Relaxed structures from a DFT study of the reaction NH2* + H2S → SH* + NH3 (surface group's replacement) on AlN(10-10), with one NH2 on each top Al and one H on each top N

They can include metastable forms, forms that only their symmetry keeps from distorting, and reference structures, such as a clean host or a free molecule. Many lattices were held, and may come from another functional. Learned potentials proposed many of the starting structures, and made any amorphous part.

A slab (48 Al, 38 H, 60 N and 1 S atoms), relaxed in r2SCAN+rVV10 with the first 72 atoms held:
147
Lattice="10.556 0 0 -4.6852 8.7729 0 0 0 27.5" pbc="T T F"
H 1.182 0.505 6
H 3.919 1.971 6
H 6.657 3.428 6
H -1.161 4.895 6
H 1.577 6.352 6
H 4.315 7.818 6
H 2.739 0.37 6.476
H 5.476 1.83 6.475
H 8.215 3.294 6.476
H 0.396 4.754 6.476
H 3.135 6.218 6.476
H 5.872 7.679 6.476
N 1.778 0.233 6.77
N 4.515 1.695 6.77
N 7.253 3.156 6.77
N -0.566 4.62 6.77
N 2.173 6.081 6.771
N 4.91 7.544 6.77
H 8.093 1.277 7.665
H 0.274 2.738 7.665
H 3.012 4.201 7.665
H 5.75 5.662 7.665
H -2.068 7.125 7.665
H 0.67 8.586 7.665
Al 1.391 0.721 8.49
Al 4.128 2.183 8.49
Al 6.866 3.645 8.49
Al -0.952 5.107 8.49
Al 1.786 6.569 8.49
Al 4.524 8.031 8.49
N 8.298 0.921 8.607
N 0.48 2.384 8.607
N 3.218 3.846 8.607
N 5.956 5.308 8.607
N -1.863 6.77 8.607
N 0.875 8.232 8.607
N 3.023 0.95 9.423
N 5.761 2.412 9.423
N -2.057 3.875 9.423
N 0.681 5.337 9.423
N 3.418 6.799 9.423
N -4.4 8.261 9.423
Al 6.633 0.752 9.457
Al 9.371 2.214 9.457
Al 1.553 3.676 9.457
Al 4.29 5.138 9.457
Al 7.028 6.6 9.457
Al -0.79 8.062 9.457
Al 0.003 0.001 11.213
N 6.924 0.212 11.232
Al 2.741 1.463 11.213
N -0.894 1.674 11.232
Al 5.479 2.925 11.213
N 1.843 3.136 11.232
Al -2.339 4.387 11.213
N 4.581 4.598 11.232
Al 0.398 5.849 11.213
N -3.237 6.06 11.232
Al 3.136 7.311 11.213
N -0.499 7.522 11.232
Al 5.278 0.001 12.131
N 1.648 0.213 12.116
Al 8.016 1.463 12.131
N 4.386 1.676 12.116
Al 0.198 2.925 12.131
N 7.124 3.138 12.116
Al 2.936 4.387 12.131
N -0.694 4.6 12.116
Al 5.673 5.849 12.131
N 2.043 6.062 12.116
Al -2.145 7.311 12.131
N 4.781 7.524 12.116
Al 1.37 0.733 13.906
N 8.296 0.944 13.918
Al 4.107 2.196 13.904
N 0.476 2.405 13.92
Al 6.846 3.656 13.904
N 3.212 3.868 13.921
Al -0.974 5.117 13.902
N 5.951 5.329 13.917
Al 1.767 6.58 13.904
N -1.869 6.792 13.917
Al 4.506 8.045 13.904
N 0.871 8.254 13.917
Al 6.648 0.734 14.815
N 3.016 0.945 14.807
Al -1.168 2.192 14.824
N 5.752 2.406 14.802
Al 1.568 3.651 14.824
N -2.063 3.866 14.801
Al 4.307 5.117 14.82
N 0.672 5.325 14.795
Al 7.041 6.579 14.819
N 3.417 6.793 14.796
Al -0.778 8.043 14.813
N -4.405 8.257 14.81
Al -0.011 0.023 16.588
N 6.926 0.222 16.601
Al 2.736 1.483 16.585
N -0.889 1.678 16.615
Al 5.466 2.941 16.579
N 1.847 3.131 16.619
Al 8.199 4.406 16.575
N 4.583 4.594 16.61
Al 0.376 5.871 16.563
N 7.312 6.058 16.604
Al 3.131 7.343 16.568
N -0.509 7.525 16.597
N 1.663 0.194 17.434
N 4.405 1.644 17.433
N 7.131 3.115 17.418
N -0.689 4.58 17.425
N 2.052 6.047 17.376
N 4.796 7.501 17.433
Al 8.026 1.447 17.542
Al 2.943 4.384 17.526
Al 5.68 5.824 17.548
Al -2.138 7.279 17.528
Al 0.612 8.735 17.526
Al 0.21 2.912 17.557
H 1.863 6.392 18.325
H 1.51 0.459 18.412
H 4.219 1.984 18.385
H 6.98 3.493 18.364
H -0.85 4.975 18.363
H 4.556 7.865 18.369
N 8.307 0.896 19.259
N 0.419 2.55 19.326
N 3.128 3.959 19.303
N 5.942 5.238 19.26
N -1.887 6.734 19.251
N 0.846 8.199 19.255
H 9.198 1.215 19.634
H 5.373 4.477 19.613
H -2.511 6.002 19.577
H 0.296 7.428 19.618
H 2.208 3.704 19.666
H 1.745 8.238 19.718
H 1.096 1.959 19.795
H 3.486 4.696 19.902
H 7.61 1.065 19.976
H -0.15 2.995 20.034
H 6.079 5.887 20.025
H -1.823 7.426 19.99
H 4.347 0.518 20.403
H 3.469 2.293 20.451
S 3.356 1.123 21.144

A slab (48 Al, 38 H, 60 N and 1 S atoms), relaxed in r2SCAN+rVV10 with the first 72 atoms held:
147
Lattice="10.556 0 0 -4.6852 8.7729 0 0 0 27.5" pbc="T T F"
H 1.182 0.505 6
H 3.92 1.971 6
H 6.657 3.428 6
H -1.161 4.895 6
H 1.577 6.352 6
H 4.315 7.818 6
H 2.739 0.37 6.476
H 5.476 1.83 6.475
H 8.215 3.294 6.476
H 0.396 4.754 6.476
H 3.135 6.218 6.476
H 5.872 7.679 6.476
N 1.778 0.233 6.77
N 4.515 1.695 6.77
N 7.253 3.156 6.77
N -0.566 4.62 6.77
N 2.173 6.081 6.771
N 4.91 7.544 6.77
H 8.093 1.277 7.665
H 0.274 2.738 7.665
H 3.012 4.201 7.665
H 5.75 5.662 7.665
H -2.068 7.125 7.665
H 0.67 8.586 7.665
Al 1.391 0.721 8.49
Al 4.128 2.183 8.49
Al 6.866 3.645 8.49
Al -0.952 5.107 8.49
Al 1.786 6.569 8.49
Al 4.524 8.031 8.49
N 8.298 0.921 8.608
N 0.48 2.384 8.607
N 3.218 3.846 8.607
N 5.956 5.308 8.607
N -1.863 6.77 8.607
N 0.875 8.232 8.607
N 3.023 0.95 9.423
N 5.761 2.412 9.423
N -2.057 3.875 9.423
N 0.681 5.337 9.423
N 3.418 6.799 9.423
N -4.4 8.261 9.423
Al 6.633 0.752 9.457
Al 9.371 2.214 9.457
Al 1.553 3.676 9.457
Al 4.29 5.138 9.457
Al 7.028 6.6 9.457
Al -0.79 8.062 9.457
Al 0.003 0.001 11.213
N 6.924 0.212 11.232
Al 2.741 1.463 11.213
N -0.894 1.674 11.232
Al 5.479 2.925 11.213
N 1.844 3.136 11.232
Al -2.339 4.387 11.213
N 4.581 4.598 11.232
Al 0.398 5.849 11.213
N -3.237 6.06 11.232
Al 3.136 7.311 11.213
N -0.499 7.522 11.232
Al 5.278 0.001 12.131
N 1.648 0.214 12.116
Al 8.016 1.463 12.131
N 4.386 1.676 12.116
Al 0.198 2.925 12.131
N 7.124 3.138 12.116
Al 2.936 4.387 12.131
N -0.694 4.6 12.116
Al 5.673 5.849 12.131
N 2.043 6.062 12.116
Al -2.145 7.311 12.131
N 4.781 7.524 12.116
Al 1.369 0.732 13.905
N 8.295 0.944 13.918
Al 4.107 2.194 13.904
N 0.477 2.406 13.918
Al 6.845 3.656 13.905
N 3.215 3.869 13.92
Al -0.974 5.118 13.904
N 5.952 5.33 13.919
Al 1.764 6.58 13.904
N -1.866 6.792 13.918
Al 4.502 8.043 13.904
N 0.872 8.255 13.918
Al 6.649 0.732 14.819
N 3.016 0.943 14.802
Al -1.168 2.194 14.819
N 5.753 2.406 14.803
Al 1.569 3.656 14.82
N -2.065 3.867 14.803
Al 4.307 5.118 14.821
N 0.672 5.328 14.802
Al -3.511 6.58 14.819
N 3.411 6.79 14.801
Al -0.773 8.042 14.819
N -4.408 8.252 14.801
Al 10.541 0.021 16.574
N 6.93 0.22 16.606
Al 2.725 1.481 16.577
N -0.885 1.681 16.605
Al 5.462 2.941 16.578
N 1.852 3.142 16.609
Al 8.2 4.407 16.577
N 4.59 4.603 16.612
Al 0.381 5.87 16.576
N -3.23 6.067 16.609
Al 3.117 7.333 16.575
N -0.493 7.529 16.606
N 1.65 0.19 17.422
N 4.39 1.65 17.428
N 7.127 3.115 17.424
N -0.691 4.576 17.426
N 2.046 6.04 17.419
N 4.783 7.501 17.424
Al 8.039 1.449 17.539
Al 0.218 2.911 17.541
Al 2.95 4.379 17.536
Al 5.692 5.84 17.535
Al -2.125 7.304 17.538
Al 0.614 8.757 17.542
H 1.438 0.555 18.362
H 4.187 2.011 18.37
H 6.938 3.447 18.378
H -0.895 4.922 18.374
H 1.835 6.405 18.36
H 4.567 7.863 18.364
N 1.002 8.23 19.249
N 8.412 0.958 19.254
N 0.614 2.413 19.254
N 3.335 3.899 19.262
N 6.079 5.375 19.279
N -1.76 6.822 19.266
H 7.048 5.575 19.528
H 9.374 1.064 19.56
H 1.569 2.571 19.562
H 4.281 4.126 19.553
H -0.788 6.905 19.551
H 1.953 8.433 19.551
H 7.812 1.258 20.017
H 0.001 2.635 20.028
H 2.722 4.184 20.018
H 5.505 5.769 20.018
H -2.323 7.167 20.034
H 0.396 8.491 20.017
H 6.163 3.693 20.58
H 4.83 2.357 21.001
S 6.037 2.685 21.49

A slab (48 Al, 35 H, 59 N and 1 S atoms), relaxed in r2SCAN+rVV10 with the first 72 atoms held:
143
Lattice="10.556 0 0 -4.6852 8.7729 0 0 0 27.5" pbc="T T F"
H 1.182 0.505 6
H 3.919 1.971 6
H 6.657 3.428 6
H -1.161 4.895 6
H 1.577 6.352 6
H 4.315 7.818 6
H 2.739 0.37 6.476
H 5.476 1.83 6.475
H 8.215 3.294 6.476
H 0.396 4.754 6.476
H 3.135 6.218 6.476
H 5.872 7.679 6.476
N 1.778 0.233 6.77
N 4.515 1.695 6.77
N 7.253 3.156 6.77
N -0.566 4.62 6.77
N 2.173 6.081 6.771
N 4.91 7.544 6.77
H 8.093 1.277 7.665
H 0.274 2.738 7.665
H 3.012 4.201 7.665
H 5.75 5.662 7.665
H -2.068 7.125 7.665
H 0.67 8.586 7.665
Al 1.391 0.721 8.49
Al 4.128 2.183 8.49
Al 6.866 3.645 8.49
Al -0.952 5.107 8.49
Al 1.786 6.569 8.49
Al 4.524 8.031 8.49
N 8.298 0.921 8.607
N 0.48 2.384 8.607
N 3.218 3.846 8.607
N 5.956 5.308 8.607
N -1.863 6.77 8.607
N 0.875 8.232 8.607
N 3.023 0.95 9.423
N 5.761 2.412 9.423
N -2.057 3.875 9.423
N 0.681 5.337 9.423
N 3.418 6.799 9.423
N -4.4 8.261 9.423
Al 6.633 0.752 9.457
Al 9.371 2.214 9.457
Al 1.553 3.676 9.457
Al 4.29 5.138 9.457
Al 7.028 6.6 9.457
Al -0.79 8.062 9.457
Al 0.003 0.001 11.213
N 6.924 0.212 11.232
Al 2.741 1.463 11.213
N -0.894 1.674 11.232
Al 5.479 2.925 11.213
N 1.843 3.136 11.232
Al -2.339 4.387 11.213
N 4.581 4.598 11.232
Al 0.398 5.849 11.213
N -3.237 6.06 11.232
Al 3.136 7.311 11.213
N -0.499 7.522 11.232
Al 5.278 0.001 12.131
N 1.648 0.213 12.116
Al 8.016 1.463 12.131
N 4.386 1.676 12.116
Al 0.198 2.925 12.131
N 7.124 3.138 12.116
Al 2.936 4.387 12.131
N -0.694 4.6 12.116
Al 5.673 5.849 12.131
N 2.043 6.062 12.116
Al -2.145 7.311 12.131
N 4.781 7.524 12.116
Al 1.37 0.731 13.904
N 8.295 0.944 13.919
Al 4.107 2.193 13.904
N 0.479 2.406 13.916
Al 6.845 3.656 13.904
N 3.215 3.868 13.917
Al -0.974 5.118 13.904
N 5.952 5.33 13.916
Al 1.764 6.58 13.905
N -1.865 6.793 13.92
Al 4.503 8.043 13.904
N 0.872 8.255 13.922
Al 6.651 0.733 14.822
N 3.017 0.94 14.802
Al -1.166 2.195 14.817
N 5.754 2.403 14.801
Al 1.57 3.656 14.817
N -2.065 3.867 14.801
Al 4.306 5.119 14.817
N 0.672 5.329 14.803
Al -3.513 6.58 14.819
N 3.41 6.794 14.803
Al -0.774 8.04 14.823
N -4.408 8.253 14.801
Al -0.012 0.02 16.575
N 6.934 0.22 16.621
Al 2.723 1.482 16.575
N -0.881 1.681 16.601
Al 5.463 2.947 16.573
N 1.852 3.14 16.602
Al 8.197 4.409 16.575
N 4.589 4.603 16.6
Al 0.383 5.862 16.579
N -3.234 6.067 16.605
Al 3.122 7.329 16.58
N -0.491 7.524 16.62
N 1.653 0.188 17.422
N 4.392 1.652 17.42
N 7.127 3.115 17.418
N -0.693 4.575 17.425
N 2.051 6.029 17.415
N 4.786 7.501 17.426
Al 8.048 1.466 17.538
Al 0.222 2.913 17.539
Al 2.96 4.368 17.533
Al 5.69 5.831 17.541
Al -2.133 7.294 17.547
Al 0.609 8.767 17.528
H 1.449 0.546 18.367
H 4.187 1.996 18.369
H 6.914 3.478 18.359
H -0.905 4.919 18.372
H 1.87 6.359 18.373
H 4.59 7.85 18.374
N 3.334 3.883 19.25
N 6.063 5.309 19.248
N 8.477 1.019 19.256
N 0.62 2.427 19.253
N -1.842 6.775 19.274
H 9.458 1.117 19.505
H 1.588 2.558 19.538
H 4.298 3.971 19.552
H 7.017 5.469 19.559
H 2.301 8.459 19.616
H -0.913 6.876 19.668
S 0.959 8.266 19.7
H 7.928 1.339 20.045
H 0.036 2.708 20.031
H 2.742 4.151 20.026
H 5.446 5.524 20.021
H -2.483 7.1 19.99

A slab (48 Al, 35 H, 59 N and 1 S atoms), relaxed in r2SCAN+rVV10 with the first 72 atoms held:
143
Lattice="10.556 0 0 -4.6852 8.7729 0 0 0 27.5" pbc="T T F"
H 1.182 0.505 6
H 3.919 1.971 6
H 6.657 3.428 6
H -1.161 4.895 6
H 1.577 6.352 6
H 4.315 7.818 6
H 2.739 0.37 6.476
H 5.476 1.83 6.475
H 8.215 3.294 6.476
H 0.396 4.754 6.476
H 3.135 6.218 6.476
H 5.872 7.679 6.476
N 1.778 0.233 6.77
N 4.515 1.695 6.77
N 7.253 3.156 6.77
N -0.566 4.62 6.77
N 2.173 6.081 6.771
N 4.91 7.544 6.77
H 8.093 1.277 7.665
H 0.274 2.738 7.665
H 3.012 4.201 7.665
H 5.75 5.662 7.665
H -2.068 7.125 7.665
H 0.67 8.586 7.665
Al 1.391 0.721 8.49
Al 4.128 2.183 8.49
Al 6.866 3.645 8.49
Al -0.952 5.107 8.49
Al 1.786 6.569 8.49
Al 4.524 8.031 8.49
N 8.298 0.921 8.607
N 0.48 2.384 8.607
N 3.218 3.846 8.607
N 5.956 5.308 8.607
N -1.863 6.77 8.607
N 0.875 8.232 8.607
N 3.023 0.95 9.423
N 5.761 2.412 9.423
N -2.057 3.875 9.423
N 0.681 5.337 9.423
N 3.418 6.799 9.423
N -4.4 8.261 9.423
Al 6.633 0.752 9.457
Al 9.371 2.214 9.457
Al 1.553 3.676 9.457
Al 4.29 5.138 9.457
Al 7.028 6.6 9.457
Al -0.79 8.062 9.457
Al 0.003 0.001 11.213
N 6.924 0.212 11.232
Al 2.741 1.463 11.213
N -0.894 1.674 11.232
Al 5.479 2.925 11.213
N 1.843 3.136 11.232
Al -2.339 4.387 11.213
N 4.581 4.598 11.232
Al 0.398 5.849 11.213
N -3.237 6.06 11.232
Al 3.136 7.311 11.213
N -0.499 7.522 11.232
Al 5.278 0.001 12.131
N 1.648 0.213 12.116
Al 8.016 1.463 12.131
N 4.386 1.676 12.116
Al 0.198 2.925 12.131
N 7.124 3.138 12.116
Al 2.936 4.387 12.131
N -0.694 4.6 12.116
Al 5.673 5.849 12.131
N 2.043 6.062 12.116
Al -2.145 7.311 12.131
N 4.781 7.524 12.116
Al 1.369 0.732 13.902
N 8.295 0.943 13.919
Al 4.107 2.193 13.904
N 0.478 2.408 13.916
Al 6.846 3.657 13.903
N 3.214 3.868 13.917
Al -0.974 5.118 13.906
N 5.951 5.33 13.916
Al 1.763 6.582 13.904
N -1.864 6.792 13.921
Al 4.503 8.042 13.905
N 0.871 8.256 13.923
Al 6.652 0.733 14.821
N 3.015 0.939 14.8
Al -1.167 2.194 14.82
N 5.756 2.404 14.799
Al 1.569 3.658 14.816
N -2.066 3.866 14.801
Al 4.306 5.12 14.816
N 0.672 5.333 14.807
Al -3.513 6.579 14.819
N 3.406 6.792 14.802
Al -0.774 8.041 14.823
N -4.406 8.253 14.797
Al 10.542 0.018 16.573
N 6.93 0.216 16.619
Al 2.715 1.485 16.57
N -0.881 1.682 16.602
Al 5.468 2.954 16.57
N 1.849 3.145 16.601
Al 8.197 4.403 16.577
N 4.588 4.606 16.6
Al 0.382 5.865 16.584
N -3.233 6.062 16.603
Al 3.126 7.329 16.58
N -0.489 7.529 16.627
N 1.654 0.187 17.424
N 4.382 1.667 17.404
N 7.131 3.106 17.426
N -0.693 4.575 17.422
N 2.049 6.037 17.435
N 4.79 7.494 17.412
Al 5.288 0.021 17.512
Al 0.219 2.915 17.537
Al 2.961 4.365 17.535
Al 5.689 5.838 17.54
Al -2.137 7.288 17.547
Al 8.052 1.447 17.555
H 4.18 2.029 18.348
H 4.576 7.901 18.34
H 1.439 0.55 18.364
H 6.917 3.45 18.372
H -0.912 4.921 18.367
H 1.888 6.344 18.401
N 8.537 0.911 19.216
N 3.353 3.859 19.244
N 0.625 2.442 19.251
N 6.04 5.321 19.255
N -1.819 6.731 19.26
H 9.479 1.108 19.534
H 1.59 2.566 19.541
H 4.317 4.004 19.535
H 7.004 5.405 19.563
H -0.888 6.875 19.635
S 1.001 8.481 19.722
H 7.908 0.854 20.003
H 0.032 2.693 20.033
H 2.76 4.096 20.029
H 5.447 5.614 20.021
H -2.468 6.973 20
H 4.433 0.037 20.075

A slab (48 Al, 35 H, 59 N and 1 S atoms), relaxed in r2SCAN+rVV10 with the first 72 atoms held:
143
Lattice="10.556 0 0 -4.6852 8.7729 0 0 0 27.5" pbc="T T F"
H 1.182 0.505 6
H 3.919 1.971 6
H 6.657 3.428 6
H -1.161 4.895 6
H 1.577 6.352 6
H 4.315 7.818 6
H 2.739 0.37 6.476
H 5.476 1.83 6.475
H 8.215 3.294 6.476
H 0.396 4.754 6.476
H 3.135 6.218 6.476
H 5.872 7.679 6.476
N 1.778 0.233 6.77
N 4.515 1.695 6.77
N 7.253 3.156 6.77
N -0.566 4.62 6.77
N 2.173 6.081 6.771
N 4.91 7.544 6.77
H 8.093 1.277 7.665
H 0.274 2.738 7.665
H 3.012 4.201 7.665
H 5.75 5.662 7.665
H -2.068 7.125 7.665
H 0.67 8.586 7.665
Al 1.391 0.721 8.49
Al 4.128 2.183 8.49
Al 6.866 3.645 8.49
Al -0.952 5.107 8.49
Al 1.786 6.569 8.49
Al 4.524 8.031 8.49
N 8.298 0.921 8.607
N 0.48 2.384 8.607
N 3.218 3.846 8.607
N 5.956 5.308 8.607
N -1.863 6.77 8.607
N 0.875 8.232 8.607
N 3.023 0.95 9.423
N 5.761 2.412 9.423
N -2.057 3.875 9.423
N 0.681 5.337 9.423
N 3.418 6.799 9.423
N -4.4 8.261 9.423
Al 6.633 0.752 9.457
Al 9.371 2.214 9.457
Al 1.553 3.676 9.457
Al 4.29 5.138 9.457
Al 7.028 6.6 9.457
Al -0.79 8.062 9.457
Al 0.003 0.001 11.213
N 6.924 0.212 11.232
Al 2.741 1.463 11.213
N -0.894 1.674 11.232
Al 5.479 2.925 11.213
N 1.843 3.136 11.232
Al -2.339 4.387 11.213
N 4.581 4.598 11.232
Al 0.398 5.849 11.213
N -3.237 6.06 11.232
Al 3.136 7.311 11.213
N -0.499 7.522 11.232
Al 5.278 0.001 12.131
N 1.648 0.213 12.116
Al 8.016 1.463 12.131
N 4.386 1.676 12.116
Al 0.198 2.925 12.131
N 7.124 3.138 12.116
Al 2.936 4.387 12.131
N -0.694 4.6 12.116
Al 5.673 5.849 12.131
N 2.043 6.062 12.116
Al -2.145 7.311 12.131
N 4.781 7.524 12.116
Al 1.37 0.732 13.905
N 8.294 0.943 13.918
Al 4.107 2.195 13.904
N 0.478 2.406 13.917
Al 6.844 3.657 13.903
N 3.214 3.868 13.918
Al -0.972 5.118 13.904
N 5.949 5.33 13.918
Al 1.766 6.581 13.904
N -1.867 6.792 13.919
Al 4.504 8.043 13.905
N 0.872 8.255 13.921
Al 6.65 0.733 14.818
N 3.018 0.942 14.804
Al -1.168 2.194 14.815
N 5.753 2.404 14.804
Al 1.569 3.655 14.822
N 8.49 3.866 14.796
Al 4.303 5.118 14.82
N 0.676 5.33 14.799
Al -3.514 6.579 14.819
N 3.412 6.794 14.805
Al -0.776 8.04 14.819
N -4.407 8.254 14.803
Al -0.001 0.025 16.579
N 6.932 0.222 16.616
Al 2.718 1.478 16.578
N -0.888 1.675 16.598
Al 5.467 2.954 16.575
N 1.848 3.133 16.609
Al -2.353 4.409 16.572
N 4.577 4.598 16.609
Al 0.382 5.862 16.576
N 7.314 6.061 16.603
Al 3.122 7.332 16.579
N -0.498 7.525 16.611
N 1.666 0.183 17.429
N 4.394 1.658 17.421
N 7.127 3.122 17.425
N -0.684 4.568 17.404
N 2.055 6.036 17.418
N 4.79 7.511 17.424
Al 8.041 1.469 17.529
Al 0.207 2.906 17.546
Al 2.941 4.367 17.542
Al 5.685 5.828 17.536
Al 0.605 8.751 17.517
Al -2.139 7.278 17.552
H -0.879 4.983 18.332
H 1.447 0.561 18.366
H 4.259 1.913 18.401
H 6.942 3.526 18.358
H 1.847 6.39 18.365
H 4.6 7.784 18.393
N -1.88 6.634 19.221
N 8.323 1.047 19.294
N 0.549 2.345 19.25
N 3.13 4.04 19.324
N 5.927 5.275 19.26
H 9.268 0.83 19.593
H 1.369 2.81 19.633
H 5.084 4.823 19.613
H -2.508 5.961 19.636
H 2.176 8.75 19.65
S 0.892 8.233 19.678
H 3.481 3.237 19.825
H -0.183 2.427 19.945
H -1.317 7.064 19.941
H 7.927 1.648 20.008
H 2.763 4.694 20.005
H 6.211 5.951 19.961

A slab (48 Al, 35 H, 59 N and 1 S atoms), relaxed in r2SCAN+rVV10 with the first 72 atoms held:
143
Lattice="10.556 0 0 -4.6852 8.7729 0 0 0 27.5" pbc="T T F"
H 1.182 0.505 6
H 3.919 1.971 6
H 6.657 3.428 6
H -1.161 4.895 6
H 1.577 6.352 6
H 4.315 7.818 6
H 2.739 0.37 6.476
H 5.476 1.83 6.475
H 8.215 3.294 6.476
H 0.396 4.754 6.476
H 3.135 6.218 6.476
H 5.872 7.679 6.476
N 1.778 0.233 6.77
N 4.515 1.695 6.77
N 7.253 3.156 6.77
N -0.566 4.62 6.77
N 2.173 6.081 6.771
N 4.91 7.544 6.77
H 8.093 1.277 7.665
H 0.274 2.738 7.665
H 3.012 4.201 7.665
H 5.75 5.662 7.665
H -2.068 7.125 7.665
H 0.67 8.586 7.665
Al 1.391 0.721 8.49
Al 4.128 2.183 8.49
Al 6.866 3.645 8.49
Al -0.952 5.107 8.49
Al 1.786 6.569 8.49
Al 4.524 8.031 8.49
N 8.298 0.921 8.607
N 0.48 2.384 8.607
N 3.218 3.846 8.607
N 5.956 5.308 8.607
N -1.863 6.77 8.607
N 0.875 8.232 8.607
N 3.023 0.95 9.423
N 5.761 2.412 9.423
N -2.057 3.875 9.423
N 0.681 5.337 9.423
N 3.418 6.799 9.423
N -4.4 8.261 9.423
Al 6.633 0.752 9.457
Al 9.371 2.214 9.457
Al 1.553 3.676 9.457
Al 4.29 5.138 9.457
Al 7.028 6.6 9.457
Al -0.79 8.062 9.457
Al 0.003 0.001 11.213
N 6.924 0.212 11.232
Al 2.741 1.463 11.213
N -0.894 1.674 11.232
Al 5.479 2.925 11.213
N 1.843 3.136 11.232
Al -2.339 4.387 11.213
N 4.581 4.598 11.232
Al 0.398 5.849 11.213
N -3.237 6.06 11.232
Al 3.136 7.311 11.213
N -0.499 7.522 11.232
Al 5.278 0.001 12.131
N 1.648 0.213 12.116
Al 8.016 1.463 12.131
N 4.386 1.676 12.116
Al 0.198 2.925 12.131
N 7.124 3.138 12.116
Al 2.936 4.387 12.131
N -0.694 4.6 12.116
Al 5.673 5.849 12.131
N 2.043 6.062 12.116
Al -2.145 7.311 12.131
N 4.781 7.524 12.116
Al 1.37 0.733 13.902
N 8.294 0.942 13.92
Al 4.108 2.196 13.905
N 0.477 2.407 13.917
Al 6.845 3.657 13.903
N 3.214 3.868 13.918
Al -0.973 5.117 13.905
N 5.949 5.329 13.918
Al 1.764 6.582 13.902
N -1.866 6.791 13.918
Al 4.505 8.041 13.906
N 0.87 8.256 13.921
Al 6.65 0.733 14.82
N 3.017 0.942 14.802
Al -1.169 2.194 14.82
N 5.755 2.406 14.806
Al 1.568 3.657 14.819
N 8.49 3.865 14.797
Al 4.305 5.118 14.821
N 0.676 5.333 14.802
Al -3.513 6.578 14.821
N 3.407 6.791 14.801
Al -0.778 8.04 14.817
N -4.402 8.255 14.796
Al -0.004 0.023 16.573
N 6.918 0.214 16.619
Al 2.711 1.484 16.571
N -0.888 1.679 16.602
Al 5.479 2.96 16.577
N 1.848 3.141 16.606
Al 8.201 4.4 16.576
N 4.582 4.599 16.611
Al 0.38 5.864 16.578
N 7.319 6.055 16.603
Al 3.127 7.331 16.577
N -0.5 7.526 16.613
N 1.665 0.187 17.431
N 4.386 1.675 17.408
N 7.139 3.102 17.437
N -0.686 4.572 17.403
N 2.049 6.043 17.436
N 4.798 7.498 17.39
Al 5.269 0 17.494
Al 0.207 2.912 17.539
Al 2.95 4.368 17.541
Al 5.685 5.839 17.541
Al 8.048 1.434 17.555
Al -2.143 7.276 17.554
H -0.866 4.975 18.337
H 4.585 7.896 18.32
H 1.436 0.552 18.37
H 4.212 1.921 18.383
H 6.957 3.497 18.373
H 1.894 6.38 18.394
N 8.465 0.858 19.22
N -1.875 6.617 19.222
N 0.523 2.391 19.261
N 3.134 4.026 19.321
N 5.933 5.293 19.266
H 9.381 1.018 19.618
H 1.401 2.774 19.605
H 5.075 4.896 19.643
H -2.476 5.887 19.584
S 0.689 8.359 19.72
H 3.671 3.33 19.817
H 7.883 0.36 19.875
H 6.25 5.982 19.939
H 5.959 0.767 19.989
H -0.175 2.592 19.968
H 2.667 4.601 20.011
H -1.495 7.15 19.99
